Relaxed crystal structures

CrTiVTe4 (Cm), relaxed in r2SCAN:
{"group": "Cm", "cell": {"a": 14.337, "b": 4.01, "c": 7.009, "beta": 118.1}, "sites": [["Cr", "2a", 0, 0, 0], ["Ti", "2a", 0.4852, 0, 0.4497], ["V", "2a", 0.7371, 0, 0.7216], ["Te", "2a", 0.1091, 0, 0.7553], ["Te", "2a", 0.3699, 0, 0.6917], ["Te", "2a", 0.6216, 0, 0.2678], ["Te", "2a", 0.8608, 0, 0.1693]]}

CrZrNbTe4 (Cm), relaxed in r2SCAN:
{"group": "Cm", "cell": {"a": 15.209, "b": 3.941, "c": 7.396, "beta": 121.11}, "sites": [["Cr", "2a", 0, 0, 0], ["Zr", "2a", 0.5148, 0, 0.4139], ["Nb", "2a", 0.7653, 0, 0.693], ["Te", "2a", 0.1395, 0, 0.7378], ["Te", "2a", 0.4031, 0, 0.6771], ["Te", "2a", 0.6423, 0, 0.237], ["Te", "2a", 0.8663, 0, 0.1489]]}

TiVMoTe4 (Cm), relaxed in r2SCAN:
{"group": "Cm", "cell": {"a": 14.535, "b": 3.856, "c": 6.823, "beta": 116.9}, "sites": [["Mo", "2a", 0, 0, 0], ["Ti", "2a", 0.4943, 0, 0.3864], ["V", "2a", 0.7486, 0, 0.7017], ["Te", "2a", 0.1089, 0, 0.7227], ["Te", "2a", 0.3845, 0, 0.6709], ["Te", "2a", 0.6391, 0, 0.2443], ["Te", "2a", 0.8559, 0, 0.1515]]}

CrZrVTe4 (Cm), relaxed in r2SCAN:
{"group": "Cm", "cell": {"a": 14.527, "b": 4.068, "c": 7.059, "beta": 117.06}, "sites": [["Cr", "2a", 0, 0, 0], ["Zr", "2a", 0.4898, 0, 0.4416], ["V", "2a", 0.7395, 0, 0.7179], ["Te", "2a", 0.115, 0, 0.7635], ["Te", "2a", 0.3716, 0, 0.6935], ["Te", "2a", 0.6296, 0, 0.2665], ["Te", "2a", 0.8582, 0, 0.1621]]}

MgZr2Te4 (P-1), relaxed in r2SCAN:
{"group": "P-1", "cell": {"a": 7.98, "b": 8.079, "c": 8.111, "alpha": 104.18, "beta": 119.06, "gamma": 104.69}, "sites": [["Mg", "2i", 0.001, 0.2434, 0.0017], ["Zr", "2i", 0.2053, 0.7322, 0.6991], ["Zr", "2i", 0.2172, 0.2455, 0.7105], ["Te", "2i", 0.229, 0.9301, 0.4531], ["Te", "2i", 0.238, 0.43, 0.4543], ["Te", "2i", 0.2956, 0.586, 0.0307], ["Te", "2i", 0.3018, 0.0854, 0.0283]]}
